Relaxed structures: Fm-3m BaF2(111) on P2/c GdTaO4(010)

5 cells of BaF2(111) on 3 of GdTaO4(010), with [1-21] along [10-1]; the film is strained by +4.1% and −4.5% in the plane and +0.5% along its normal. The learned potential PET-MAD placed the film on the substrate, for up to three pairs of terminations. DFT then relaxed up to 6 Å on each side of the interface, with the rest of the substrate held and the rest of the film rigid, and the same atoms of each slab alone.

The interface (30 Ba, 60 F, 24 Gd, 96 O and 24 Ta atoms), relaxed in r2SCAN+rVV10:
234
Lattice="5.7599 5.2896 0 -9.663 5.2896 0 0 0 56" pbc="T T F"
O -1.125 2.881 7.055
O -8.229 5.063 7.053
O -3.088 5.063 7.053
O 2.053 5.063 7.053
O -5.646 8.17 7.055
O -0.506 8.17 7.055
Gd 0.153 1.325 8.01
Gd -4.369 6.614 8.01
Gd 0.772 6.614 8.01
Ta -7.25 3.969 8.159
Ta -2.109 3.969 8.159
Ta 3.032 3.969 8.159
O -3.481 2.725 8.898
O 1.66 2.725 8.898
O -5.875 5.21 8.9
O -0.734 5.21 8.9
O 4.407 5.21 8.9
O -2.862 8.015 8.898
O -1.086 2.581 9.706
O -8.27 5.353 9.705
O -3.129 5.353 9.705
O 2.012 5.353 9.705
O -5.608 7.87 9.706
O -0.467 7.87 9.706
Ta -2.416 1.322 10.393
Ta -6.938 6.612 10.393
Ta -1.797 6.612 10.393
Gd -4.677 3.968 10.744
Gd 0.464 3.968 10.744
Gd -4.058 9.258 10.744
O -3.6 2.136 11.575
O 1.541 2.136 11.575
O -5.756 5.798 11.577
O -0.615 5.798 11.577
O 4.526 5.798 11.577
O -2.981 7.426 11.575
O -0.925 3.185 12.468
O -8.429 4.75 12.468
O -3.288 4.75 12.468
O 1.853 4.75 12.468
O -5.447 8.474 12.468
O -0.306 8.474 12.468
Gd 0.155 1.322 13.295
Gd -4.367 6.612 13.295
Gd 0.774 6.612 13.295
Ta -7.247 3.967 13.688
Ta -2.106 3.967 13.688
Ta 3.035 3.967 13.688
O -3.44 2.689 14.406
O 1.701 2.689 14.406
O -5.913 5.245 14.406
O -0.772 5.245 14.406
O 4.369 5.245 14.406
O -2.821 7.979 14.406
O -1.082 2.6 15.079
O -8.272 5.334 15.079
O -3.131 5.334 15.079
O 2.01 5.334 15.079
O -5.604 7.89 15.079
O -0.463 7.89 15.079
Ta -2.416 1.322 15.797
Ta -6.938 6.612 15.797
Ta -1.797 6.612 15.797
Gd -4.677 3.967 16.19
Gd 0.464 3.967 16.19
Gd -4.058 9.257 16.19
O -3.597 2.105 17.017
O 1.544 2.105 17.017
O -5.756 5.829 17.017
O -0.615 5.829 17.017
O 4.526 5.829 17.017
O -2.978 7.394 17.017
O -0.925 3.185 17.93
O -8.429 4.75 17.93
O -3.288 4.75 17.93
O 1.853 4.75 17.93
O -5.447 8.474 17.93
O -0.306 8.474 17.93
Gd 0.155 1.322 18.756
Gd -4.367 6.612 18.756
Gd 0.774 6.612 18.756
Ta -7.247 3.967 19.15
Ta -2.106 3.967 19.15
Ta 3.035 3.967 19.15
O -3.44 2.689 19.867
O 1.701 2.689 19.867
O -5.913 5.245 19.867
O -0.772 5.245 19.867
O 4.369 5.245 19.867
O -2.821 7.979 19.867
O -1.082 2.6 20.541
O -8.272 5.334 20.541
O -3.131 5.334 20.541
O 2.01 5.334 20.541
O -5.604 7.89 20.541
O -0.463 7.89 20.541
Ta -2.416 1.322 21.259
Ta -6.938 6.612 21.259
Ta -1.797 6.612 21.259
Gd -4.677 3.967 21.652
Gd 0.464 3.967 21.652
Gd -4.058 9.257 21.652
O -3.597 2.105 22.479
O 1.544 2.105 22.479
O -5.756 5.829 22.479
O -0.615 5.829 22.479
O 4.526 5.829 22.479
O -2.978 7.394 22.479
O -0.947 3.185 23.417
O -8.42 4.76 23.359
O -3.289 4.768 23.447
O 1.857 4.755 23.394
O -5.467 8.458 23.421
O -0.306 8.451 23.383
Gd 0.149 1.335 24.217
Gd -4.386 6.61 24.233
Gd 0.773 6.594 24.233
Ta -2.121 3.951 24.649
Ta 3.022 3.98 24.625
Ta -1.494 9.249 24.566
O -3.472 2.693 25.325
O 1.693 2.713 25.336
O -5.91 5.21 25.301
O -0.811 5.25 25.345
O 4.369 5.243 25.296
O -2.821 7.967 25.284
O -8.283 5.344 25.94
O 1.973 5.393 26.02
O -0.484 7.899 26.046
O -1.069 2.568 26.051
O -5.607 7.906 26.09
O -3.163 5.266 26.176
Ta -6.936 6.583 26.74
Ta -2.42 1.328 26.787
Ta -1.829 6.605 26.769
Gd -4.001 9.329 26.987
Gd -4.782 3.902 27.098
Gd 0.486 3.951 27.15
O -5.794 5.765 27.947
O 1.64 2.101 27.974
O -3.311 2.404 28.005
O 4.396 5.655 27.95
O -0.691 5.853 28.004
O -2.935 7.509 27.951
F 2.096 4.517 28.598
F -8.591 4.81 28.689
F -0.695 3.486 29.024
F -5.345 3.375 29.34
Ba -0.152 1.29 30.25
Ba -2.903 4.404 30.165
Ba -6.18 7.635 30.194
Ba 1.085 5.951 30.272
Ba -2.061 8.458 30.397
F -3.98 6.586 30.833
F -2.658 2.015 31.107
F -4.475 9.434 31.052
F 1.286 3.368 31.16
F -1.254 6.078 31.193
F -7.371 5.649 31.299
F -3.368 4.396 32.756
F -0.529 1.341 32.911
F 0.993 5.667 32.912
F -6.017 7.714 32.9
F -1.77 8.629 32.971
Ba -5.712 5.232 33.704
Ba -2.91 2.017 33.819
Ba 1.305 3.095 33.777
Ba -1.43 6.211 33.838
Ba -4.148 9.427 33.768
F -1.078 3.767 34.694
F 3.159 4.825 34.694
F -8.027 5.883 34.694
F -3.791 6.941 34.694
F 0.446 7.998 34.694
F -2.908 2.028 36.455
F 1.329 3.086 36.455
F -5.621 5.202 36.455
F -1.384 6.26 36.455
F -4.097 9.433 36.455
Ba -1.033 3.779 37.362
Ba 3.204 4.837 37.362
Ba -7.982 5.895 37.362
Ba -3.746 6.953 37.362
Ba 0.491 8.011 37.362
F -0.681 1.298 38.266
F -3.394 4.472 38.266
F 0.842 5.53 38.266
F -6.107 7.646 38.266
F -1.871 8.704 38.266
F -0.988 3.791 40.027
F 3.249 4.849 40.027
F -7.937 5.907 40.027
F -3.701 6.965 40.027
F 0.536 8.023 40.027
Ba -0.636 1.311 40.933
Ba -3.349 4.484 40.933
Ba 0.887 5.542 40.933
Ba -6.062 7.658 40.933
Ba -1.826 8.716 40.933
F -2.998 2.004 41.838
F 1.239 3.062 41.838
F -5.711 5.177 41.838
F -1.474 6.235 41.838
F -4.187 9.409 41.838
F -0.591 1.323 43.599
F -3.304 4.497 43.599
F 0.932 5.554 43.599
F -6.017 7.67 43.599
F -1.781 8.728 43.599
Ba -2.97 2.011 44.515
Ba 1.267 3.068 44.515
Ba -5.683 5.184 44.515
Ba -1.447 6.242 44.515
Ba -4.16 9.416 44.515
F -1.092 3.761 45.442
F 3.144 4.819 45.442
F -8.042 5.877 45.442
F -3.805 6.935 45.442
F 0.431 7.993 45.442
F -2.929 2.016 47.16
F 1.307 3.074 47.16
F -5.642 5.19 47.16
F -1.406 6.248 47.16
F -4.119 9.422 47.16
Ba -1.055 3.763 48.087
Ba 3.182 4.82 48.087
Ba -8.004 5.878 48.087
Ba -3.768 6.936 48.087
Ba 0.469 7.994 48.087
F -0.688 1.291 48.928
F -3.401 4.464 48.928
F 0.835 5.522 48.928
F -6.115 7.638 48.928
F -1.878 8.696 48.928

The strained slab of Fm-3m BaF2(111) alone (30 Ba and 60 F atoms), relaxed in r2SCAN+rVV10:
90
Lattice="5.7599 5.2896 0 -9.663 5.2896 0 0 0 33.6" pbc="T T F"
F -1.156 3.753 7.024
F 3.082 4.81 7.022
F -8.104 5.87 7.021
F -3.869 6.925 7.024
F 0.37 7.984 7.022
Ba -0.792 1.279 7.862
Ba -3.508 4.45 7.864
Ba 0.731 5.51 7.865
Ba -6.218 7.627 7.864
Ba -1.981 8.686 7.865
F -3.15 1.97 8.788
F 1.086 3.029 8.788
F -5.865 5.142 8.787
F -1.623 6.207 8.788
F -4.339 9.377 8.787
F -0.748 1.293 10.505
F -3.461 4.468 10.503
F 0.775 5.525 10.505
F -6.174 7.641 10.504
F -1.937 8.7 10.506
Ba -3.117 1.982 11.431
Ba 1.118 3.039 11.431
Ba -5.831 5.156 11.432
Ba -1.593 6.215 11.431
Ba -4.308 9.387 11.431
F -1.252 3.73 12.345
F 2.985 4.788 12.345
F -8.201 5.846 12.345
F -3.965 6.904 12.345
F 0.272 7.962 12.345
F -3.082 1.991 14.107
F 1.155 3.049 14.107
F -5.795 5.165 14.107
F -1.558 6.223 14.107
F -4.271 9.396 14.107
Ba -1.207 3.742 15.013
Ba 3.03 4.8 15.013
Ba -8.157 5.858 15.013
Ba -3.92 6.916 15.013
Ba 0.316 7.974 15.013
F -0.855 1.261 15.917
F -3.568 4.435 15.917
F 0.668 5.493 15.917
F -6.282 7.609 15.917
F -2.045 8.667 15.917
F -1.162 3.754 17.678
F 3.075 4.812 17.678
F -8.111 5.87 17.678
F -3.875 6.928 17.678
F 0.362 7.986 17.678
Ba -0.81 1.274 18.584
Ba -3.523 4.448 18.584
Ba 0.713 5.505 18.584
Ba -6.237 7.621 18.584
Ba -2 8.679 18.584
F -3.172 1.967 19.489
F 1.065 3.025 19.489
F -5.885 5.14 19.489
F -1.648 6.198 19.489
F -4.362 9.372 19.489
F -0.765 1.286 21.25
F -3.478 4.46 21.25
F 0.758 5.518 21.25
F -6.192 7.633 21.25
F -1.955 8.691 21.25
Ba -3.144 1.974 22.166
Ba 1.093 3.032 22.166
Ba -5.857 5.147 22.166
Ba -1.621 6.205 22.166
Ba -4.334 9.379 22.166
F -1.266 3.724 23.093
F 2.97 4.782 23.093
F -8.216 5.84 23.093
F -3.98 6.898 23.093
F 0.257 7.956 23.093
F -3.103 1.979 24.811
F 1.133 3.037 24.811
F -5.816 5.153 24.811
F -1.58 6.211 24.811
F -4.293 9.385 24.811
Ba -1.229 3.726 25.738
Ba 3.008 4.784 25.738
Ba -8.179 5.841 25.738
Ba -3.942 6.899 25.738
Ba 0.295 7.957 25.738
F -0.862 1.254 26.579
F -3.575 4.427 26.579
F 0.661 5.485 26.579
F -6.289 7.601 26.579
F -2.052 8.659 26.579
